Relaxed point defects in AlGeTe (R-3m)

Each is one defect in a periodic cell, named by the atoms that it adds and removes. Nearby atoms may have rearranged, and its site needn't be the most stable one. Unless it was free, the lattice is the bulk crystal's, which may come from another functional.

One interstitial Te atom (Al16Ge16Te17, charge +3, atomic moments summing to 0.6 μB), relaxed in r2SCAN+rVV10:
49
Lattice="2.029 -10.5431 0 -10.1451 -3.5144 0 0 -4.6858 -11.843" pbc="T T T"
Ge -2.058 -12.905 -11.675
Ge -8.11 -16.353 -11.454
Ge -0.014 -9.379 -11.502
Ge -4.126 -16.395 -11.431
Ge -6.102 -12.876 -11.386
Ge -8.133 -9.4 -11.423
Ge -4.047 -9.382 -11.387
Ge -1.961 -5.842 -11.414
Al -2.071 -13.053 -9.287
Al -7.926 -16.541 -8.977
Al -0.029 -9.339 -9.028
Al -6.223 -5.998 -8.988
Al -1.852 -5.967 -8.975
Al -6.188 -13.029 -8.933
Al -8.109 -9.467 -8.949
Al -4.005 -9.323 -8.947
Te -0.013 -11.865 -8.061
Te -4.054 -4.85 -8.036
Te -4.022 -11.814 -7.896
Te -8.155 -11.798 -7.677
Te -6.094 -8.302 -7.688
Te -6.068 -15.291 -7.571
Te -1.987 -8.259 -7.622
Te 0.054 -4.735 -7.63
Te -1.937 -12.924 -5.915
Te -8.14 -14 -4.275
Te -6.143 -10.496 -4.221
Te -4.102 -6.973 -4.228
Te -8.068 -6.95 -4.176
Te 0.011 -6.943 -4.161
Te -2.064 -3.417 -3.865
Te -4.028 -13.92 -3.829
Te -2.042 -10.381 -3.849
Al -6.258 -12.758 -2.889
Al -8.123 -9.281 -2.899
Al -4.234 -9.269 -2.879
Al 0.12 -9.248 -2.857
Al -2.077 -5.946 -2.896
Al 0.133 -2.191 -2.907
Al -6.054 -5.882 -2.817
Al -2.03 -12.695 -2.551
Ge -2.044 -5.839 -0.455
Ge 0.013 -2.356 -0.455
Ge -6.092 -12.939 -0.411
Ge -4.134 -9.388 -0.438
Ge 0.056 -9.375 -0.412
Ge -8.097 -9.344 -0.427
Ge -6.071 -5.856 -0.345
Ge -4.042 -2.317 -0.168

Te in place of one Al atom (Al15Ge16Te17, charge +3), relaxed in r2SCAN+rVV10:
48
Lattice="2.029 -10.5431 0 -10.1451 -3.5144 0 0 -4.6858 -11.843" pbc="T T T"
Ge -0.055 -9.373 -11.841
Ge -2.053 -12.922 -11.476
Ge -4.127 -9.347 -11.497
Ge -2.079 -5.82 -11.49
Ge -8.159 -16.404 -11.378
Ge -4.099 -16.391 -11.434
Ge -6.13 -12.833 -11.357
Ge -8.104 -9.351 -11.397
Te 0.175 -9.45 -9.12
Al -2.028 -12.942 -9
Al -4.074 -9.426 -9.043
Al -6.083 -5.839 -8.961
Al -1.979 -5.794 -9.035
Al -8.089 -16.436 -8.911
Al -6.059 -12.836 -8.874
Al -8.051 -9.342 -8.926
Te -1.998 -8.206 -7.814
Te -6.087 -15.207 -7.687
Te -3.971 -11.703 -7.708
Te -6.003 -8.17 -7.717
Te -4.024 -4.718 -7.726
Te 0.027 -4.718 -7.681
Te -0.037 -11.91 -7.549
Te -7.883 -11.51 -7.413
Te -8.114 -14.066 -4.094
Te -4.085 -14.047 -4.104
Te -6.101 -10.559 -4.14
Te -2.06 -10.52 -4.074
Te -8.127 -7.038 -4.14
Te -4.077 -7.038 -4.112
Te -0.006 -7.018 -4.129
Te -2.043 -3.484 -4.082
Al -2.075 -12.863 -2.87
Al -8.118 -9.37 -2.893
Al -0.006 -9.356 -2.894
Al -6.117 -5.852 -2.896
Al -2.045 -5.864 -2.92
Al 0.011 -2.346 -2.879
Al -6.108 -12.873 -2.842
Al -4.104 -9.362 -2.849
Ge -6.115 -12.875 -0.365
Ge -8.059 -9.409 -0.403
Ge -4.128 -9.372 -0.354
Ge 0.004 -9.352 -0.438
Ge -6.122 -5.866 -0.433
Ge -2.135 -5.908 -0.429
Ge -4.09 -2.326 -0.402
Ge -0.004 -2.271 -0.38
